Relaxed point defects in Ge4Te3Se (R3m)

Each is one defect in a periodic cell, named by the atoms that it adds and removes. Nearby atoms may have rearranged, and its site needn't be the most stable one. Unless it was free, the lattice is the bulk crystal's, which may come from another functional.

Fe in place of one Ge atom (FeGe23Se6Te18, charge +1, atomic moments summing to 4.4 μB), relaxed in r2SCAN+rVV10:
48
Lattice="0 -9.5102 -3.5949 0 0 10.7847 -12.3541 -2.3775 -3.5949" pbc="T T T"
Te -10.285 -10.688 -5.734
Ge -4.168 -9.668 -3.638
Ge -8.304 -9.582 -3.568
Ge -10.186 -5.92 -3.537
Ge -6.39 -5.945 -3.48
Ge -12.342 -2.405 -3.537
Te -10.38 -8.327 -2.207
Te -6.23 -8.327 -2.187
Te -2.081 -8.264 -2.201
Se -8.273 -4.753 -2.216
Te -3.836 -4.604 -1.934
Ge -0.061 -7.357 -0.049
Ge -8.275 -7.32 -0.031
Ge -4.175 -7.187 0.024
Ge -12.338 -7.109 0.039
Ge -10.428 -3.558 0.048
Fe -2.329 -3.451 0.035
Ge -6.342 -10.655 0.068
Ge -10.163 -10.63 0.07
Ge -6.017 -3.507 0.053
Te -0.138 -2.462 1.281
Se -4.135 -2.308 1.327
Se -8.264 -9.474 1.379
Te -4.164 -9.507 1.44
Te -10.282 -5.913 1.446
Te -6.229 -5.915 1.393
Te -2.091 -5.855 1.354
Te -8.271 -2.408 1.444
Te -12.326 -9.447 1.485
Ge -4.121 -4.925 3.519
Ge -5.984 -8.283 3.632
Ge -2.102 -8.228 3.593
Ge -12.317 -4.925 3.563
Ge -1.959 -1.189 3.579
Ge -10.293 -8.306 3.714
Ge -8.239 -4.757 3.666
Se -12.212 -7.12 4.946
Se -4.064 -7.118 4.877
Se -0.041 -0.015 4.904
Te -6.189 -10.666 5.007
Te -10.334 -3.515 5.026
Te -6.167 -3.527 5.004
Te -2.099 -3.535 4.99
Te -8.118 -7.052 5.177
Ge -8.237 -2.576 7.177
Ge -4.097 -2.416 7.244
Ge -1.803 -5.863 7.289
Te -2.047 -1.191 8.66

Fe in place of one Ge atom (FeGe23Se6Te18, charge -4), relaxed in r2SCAN+rVV10:
48
Lattice="0 -9.5102 -3.5949 0 0 10.7847 -12.3541 -2.3775 -3.5949" pbc="T T T"
Ge -8.793 -8.949 -4.96
Ge -4.287 -9.803 -3.581
Ge -5.945 -5.943 -3.437
Ge -10.349 -5.464 -3.242
Te -10.313 -8.257 -2.82
Fe -0.227 -7.289 -2.683
Se -12.327 -11.52 -2.574
Te -10.63 -2.094 -2.471
Te -6.405 -8.354 -2.258
Te -2.179 -8.776 -2.138
Se -7.622 -4.617 -1.991
Te -3.689 -4.483 -1.721
Te -12.28 -5.295 -1.302
Ge -0.143 -6.992 -0.412
Ge -9.993 -10.549 -0.282
Ge -4.178 -7.411 -0.35
Ge -6.039 -3.739 -0.175
Ge -10.461 -3.351 -0.061
Ge -8.369 -7.551 0.031
Ge -2.062 -3.309 0.297
Te -6.336 -6.117 1.145
Te -2.118 -6.013 1.136
Se -8.068 -9.726 1.254
Te -8.193 -2.136 1.384
Te -4.131 -9.498 1.529
Se -4.135 -2.268 1.579
Te -10.433 -6.787 2.103
Ge -8.28 -4.457 2.986
Ge -4.098 -5.044 3.383
Ge -6.034 -1.169 3.409
Ge -6.038 -8.275 3.456
Ge -1.821 -1.124 3.495
Ge -2.127 -8.313 3.694
Ge -0.04 -5.426 4.052
Ge -10.806 -8.245 4.456
Te -6.184 -3.638 4.589
Te -10.276 -3.375 4.587
Se -4.168 -7.248 4.783
Te -6.304 -10.681 4.893
Te -2.249 -4.093 5.131
Te -7.76 -6.514 5.347
Te -0.178 -7.72 5.581
Se -12.02 -6.157 5.762
Ge -8.149 -2.69 7.124
Ge -4.219 -2.558 7.147
Ge -0.038 -2.551 7.198
Ge -1.274 -5.331 7.736
Te -2.305 -1.233 8.483

Fe in place of one Ge atom (FeGe23Se6Te18, charge +1, atomic moments summing to 4.4 μB), relaxed in HSE06:
48
Lattice="0 -9.5102 -3.5949 0 0 10.7847 -12.3541 -2.3775 -3.5949" pbc="T T T"
Te -10.111 -10.746 -5.862
Ge -4.06 -9.863 -3.828
Ge -10.157 -5.911 -3.781
Ge -8.437 -9.591 -3.7
Ge -6.371 -5.933 -3.603
Te -2.25 -8.319 -2.359
Se -8.304 -4.748 -2.431
Te -10.422 -8.31 -2.315
Te -12.275 -4.89 -2.289
Te -6.342 -8.266 -2.194
Te -4.27 -4.696 -2.143
Fe -0.055 -9.489 -1.444
Ge -8.014 -7.387 -0.201
Ge -4.07 -7.203 -0.15
Ge -5.839 -3.634 -0.145
Ge -1.986 -3.592 -0.133
Ge -9.958 -10.724 -0.008
Ge -0.05 -7.516 0.382
Ge -10.834 -3.245 0.587
Se -3.953 -2.494 1.138
Se -7.953 -9.536 1.206
Te -2.059 -5.982 1.324
Te -6.121 -5.938 1.32
Te -10.428 -5.754 1.421
Te -4.026 -9.43 1.489
Te -8.488 -2.322 1.468
Se -0.103 -9.296 2.281
Ge -12.242 -5.05 3.531
Ge -4.202 -4.877 3.467
Ge -0.101 -4.62 3.543
Ge -10.347 -8.343 3.623
Ge -6.029 -8.211 3.593
Ge -8.239 -4.765 3.579
Ge -6.074 -1.192 3.587
Ge -2.201 -8.181 3.836
Ge -1.686 -0.895 4.119
Te -6.265 -10.623 4.93
Se -12.263 -7.221 4.89
Se -4.228 -6.957 4.942
Te -8.217 -7.121 4.985
Te -10.278 -3.561 4.968
Te -6.16 -3.538 4.969
Te -2.142 -3.434 4.984
Te -0.081 -6.995 5.135
Ge -8.228 -2.578 7.006
Ge -1.813 -5.958 7.087
Ge -4.187 -2.351 7.246
Te -2.167 -1.125 8.649

Fe in place of one Ge atom (FeGe23Se6Te18, atomic moments summing to 3.7 μB), relaxed in HSE06:
48
Lattice="0 -9.5102 -3.5949 0 0 10.7847 -12.3541 -2.3775 -3.5949" pbc="T T T"
Te -10.4 -10.67 -5.743
Ge -12.226 -9.776 -3.88
Ge -4.009 -9.744 -3.763
Ge -10.014 -6.019 -3.721
Ge -8.319 -9.47 -3.389
Ge -6.29 -5.924 -3.43
Se -12.324 -11.878 -2.396
Te -2.006 -8.325 -2.322
Se -8.215 -4.759 -2.322
Te -10.415 -8.257 -2.19
Te -6.25 -8.248 -1.977
Te -4.178 -4.726 -2.02
Ge -8.127 -7.378 -0.164
Ge -9.992 -10.733 -0.103
Ge -5.861 -3.616 -0.13
Ge -10.37 -3.497 0.126
Ge -2.148 -3.53 0.148
Ge -6.293 -10.673 0.185
Ge -4.251 -7.082 0.207
Se -8.203 -9.489 1.3
Se -4.086 -2.371 1.266
Te -6.302 -5.848 1.462
Te -0.056 -2.31 1.488
Te -4.158 -9.444 1.57
Te -2.138 -5.856 1.56
Te -10.404 -5.8 1.583
Te -8.286 -2.308 1.603
Ge -12.274 -5.013 3.413
Ge -3.998 -4.977 3.396
Ge -1.777 -1.245 3.426
Ge -5.863 -8.377 3.456
Ge -10.36 -8.313 3.734
Ge -2.18 -8.295 3.737
Ge -0.094 -4.655 3.689
Ge -8.363 -4.72 3.818
Se -12.307 -7.151 4.834
Se -4.08 -7.098 4.844
Te -6.277 -10.608 5.027
Te -2.169 -3.446 5.018
Te -0.065 -7.08 5.15
Te -10.473 -3.442 5.088
Te -8.289 -7.082 5.163
Te -6.261 -3.506 5.178
Ge -1.78 -6.011 7.05
Ge -8.121 -2.627 7.044
Ge -4.246 -2.375 7.373
Te -2.136 -1.081 8.78
Fe -0.001 -0.019 10.718

Fe in place of one Ge atom (FeGe23Se6Te18, charge -1, atomic moments summing to 3 μB), relaxed in HSE06:
48
Lattice="0 -9.5102 -3.5949 0 0 10.7847 -12.3541 -2.3775 -3.5949" pbc="T T T"
Te -10.167 -10.72 -5.831
Ge -4.022 -9.725 -3.82
Ge -8.486 -9.624 -3.77
Ge -10.193 -5.936 -3.757
Ge -6.337 -5.94 -3.556
Se -8.29 -4.773 -2.408
Te -10.423 -8.327 -2.305
Te -2.147 -8.328 -2.331
Te -12.326 -4.846 -2.321
Te -6.285 -8.284 -2.149
Te -4.21 -4.696 -2.138
Ge -8.003 -7.34 -0.222
Ge -4.068 -7.248 -0.221
Ge -5.837 -3.604 -0.176
Ge -2.049 -3.545 -0.114
Ge -10.008 -10.727 0.003
Ge -6.164 -10.669 0.033
Ge -0.073 -7.514 0.39
Ge -10.774 -3.293 0.572
Se -4.019 -2.39 1.139
Se -8.042 -9.464 1.254
Te -2.094 -5.977 1.323
Te -6.106 -5.914 1.302
Te -10.405 -5.802 1.42
Te -4.038 -9.441 1.479
Te -8.445 -2.317 1.468
Se -0.077 -9.332 2.294
Fe -0.01 -0.044 2.402
Ge -4.199 -4.907 3.432
Ge -6.046 -8.248 3.532
Ge -12.273 -5.006 3.51
Ge -8.282 -4.785 3.548
Ge -0.1 -4.614 3.477
Ge -10.334 -8.339 3.632
Ge -2.152 -8.228 3.822
Ge -1.666 -0.904 4.106
Te -6.241 -10.627 4.916
Se -12.283 -7.19 4.888
Se -4.227 -7.001 4.878
Te -6.202 -3.558 4.939
Te -8.207 -7.119 4.979
Te -10.291 -3.574 4.977
Te -2.137 -3.451 4.954
Te -0.047 -6.986 5.111
Ge -8.207 -2.566 7.04
Ge -1.806 -5.979 7.103
Ge -4.159 -2.347 7.22
Te -2.13 -1.164 8.67

Fe in place of one Ge atom (FeGe23Se6Te18, charge -2, atomic moments summing to 2.5 μB), relaxed in HSE06:
48
Lattice="0 -9.5102 -3.5949 0 0 10.7847 -12.3541 -2.3775 -3.5949" pbc="T T T"
Te -10.236 -10.76 -5.887
Ge -4.087 -9.723 -3.848
Ge -10.242 -5.931 -3.802
Ge -8.446 -9.59 -3.675
Ge -6.401 -5.962 -3.585
Te -2.204 -8.32 -2.351
Se -8.345 -4.811 -2.404
Te -10.45 -8.316 -2.337
Te -6.357 -8.319 -2.184
Te -4.304 -4.706 -2.129
Fe -0.064 -9.488 -1.242
Se -12.172 -11.555 -1.14
Ge -3.986 -7.257 -0.209
Ge -5.9 -3.625 -0.175
Ge -2.059 -3.506 -0.16
Ge -7.957 -7.315 -0.096
Ge -9.984 -10.773 0.083
Ge -6.111 -10.61 0.104
Ge -0.035 -7.583 0.381
Ge -10.869 -3.256 0.606
Se -4.07 -2.387 1.092
Te -2.051 -5.992 1.247
Te -6.056 -5.917 1.328
Te -0.004 -2.441 1.255
Te -10.392 -5.821 1.403
Te -3.899 -9.463 1.486
Se -7.816 -9.335 1.46
Te -8.467 -2.266 1.571
Ge -6.048 -8.332 3.42
Ge -12.29 -4.996 3.459
Ge -4.158 -4.895 3.478
Ge -8.226 -4.841 3.535
Ge -0.058 -4.648 3.475
Ge -10.407 -8.343 3.615
Ge -2.197 -8.171 3.799
Ge -1.461 -0.926 4.155
Te -6.282 -10.671 4.856
Te -8.22 -7.182 4.945
Se -4.197 -6.958 4.896
Te -2.129 -3.457 4.873
Te -10.286 -3.674 4.951
Te -6.2 -3.551 4.955
Te -0.086 -6.976 5.143
Ge -1.899 -5.972 7.024
Ge -8.262 -2.613 7.042
Ge -4.185 -2.367 7.195
Se -0.011 -4.805 8.455
Te -2.166 -1.143 8.632

Fe in place of one Ge atom (FeGe23Se6Te18, charge -3, atomic moments summing to 1.9 μB), relaxed in HSE06:
48
Lattice="0 -9.5102 -3.5949 0 0 10.7847 -12.3541 -2.3775 -3.5949" pbc="T T T"
Te -10.093 -10.65 -5.905
Fe -12.269 -11.787 -5.028
Ge -4.029 -9.732 -3.817
Ge -10.135 -5.979 -3.84
Ge -8.435 -9.541 -3.586
Ge -6.36 -5.959 -3.55
Se -8.298 -4.784 -2.426
Te -10.457 -8.285 -2.29
Te -2.21 -8.339 -2.332
Te -12.341 -4.827 -2.299
Te -6.321 -8.282 -2.108
Te -4.242 -4.732 -2.102
Se -12.184 -11.54 -1.252
Ge -5.834 -3.608 -0.208
Ge -8.038 -7.33 -0.139
Ge -4.137 -7.227 -0.064
Ge -2.059 -3.521 -0.067
Ge -9.954 -10.758 -0.005
Ge -6.177 -10.643 0.133
Ge -0.102 -7.572 0.328
Ge -10.842 -3.202 0.502
Se -4.038 -2.398 1.15
Te -6.176 -5.889 1.321
Te -2.152 -5.972 1.387
Te -10.466 -5.77 1.411
Se -7.904 -9.356 1.464
Te -4.005 -9.465 1.569
Te -8.343 -2.257 1.626
Ge -5.963 -8.427 3.276
Ge -12.328 -5.025 3.447
Ge -4.072 -4.975 3.541
Ge -0.128 -4.67 3.544
Ge -10.386 -8.264 3.611
Ge -8.339 -4.789 3.629
Ge -2.177 -8.236 3.821
Ge -1.317 -0.851 3.908
Te -6.284 -10.67 4.852
Se -4.154 -7.066 4.922
Te -8.254 -7.142 5.011
Te -10.379 -3.588 4.985
Te -6.219 -3.578 4.979
Te -2.186 -3.563 4.984
Te -0.067 -7.019 5.159
Ge -1.909 -5.991 6.938
Ge -8.183 -2.611 6.958
Ge -4.19 -2.381 7.218
Se -0.036 -4.804 8.417
Te -2.173 -1.178 8.667

Fe in place of one Ge atom (FeGe23Se6Te18, charge -4), relaxed in HSE06:
48
Lattice="0 -9.5102 -3.5949 0 0 10.7847 -12.3541 -2.3775 -3.5949" pbc="T T T"
Te -10.644 -11.497 -6.039
Ge -8.768 -8.807 -5.102
Ge -4.093 -9.971 -3.547
Ge -6.066 -5.822 -3.365
Ge -10.143 -5.473 -3.319
Te -10.228 -8.286 -2.866
Fe -0.26 -7.254 -2.678
Se -12.307 -11.461 -2.584
Te -6.435 -8.276 -2.292
Te -2.142 -8.813 -2.062
Se -7.663 -4.517 -1.822
Te -3.63 -4.493 -1.692
Te -12.198 -5.297 -1.249
Ge -9.938 -10.552 -0.402
Ge -0.103 -6.994 -0.372
Ge -4.177 -7.357 -0.325
Ge -8.164 -7.528 -0.211
Ge -5.985 -3.696 -0.066
Ge -10.441 -3.27 -0.081
Ge -1.912 -3.404 0.356
Se -7.992 -9.683 1.077
Te -6.273 -6.077 1.177
Te -2.092 -6.052 1.192
Te -8.13 -2.131 1.344
Te -4.192 -9.488 1.541
Se -3.941 -2.388 1.638
Te -10.494 -6.795 2.134
Ge -8.337 -4.429 3.092
Ge -6.089 -8.474 3.249
Ge -6.012 -1.188 3.339
Ge -4.208 -5.105 3.383
Ge -1.701 -1.205 3.463
Ge -2.256 -8.286 3.811
Ge -0.074 -5.465 4.079
Ge -10.872 -8.135 4.454
Te -10.348 -3.299 4.489
Te -6.206 -3.577 4.61
Se -4.415 -7.275 4.745
Te -2.319 -4.243 5.151
Te -7.975 -6.255 5.528
Te -0.252 -7.733 5.602
Se -11.91 -6.135 5.809
Ge -0.201 -2.853 7.139
Ge -8.206 -2.746 7.13
Ge -4.26 -2.613 7.194
Ge -1.326 -5.261 7.672
Te -6.299 -1.23 8.416
Te -2.394 -1.243 8.552
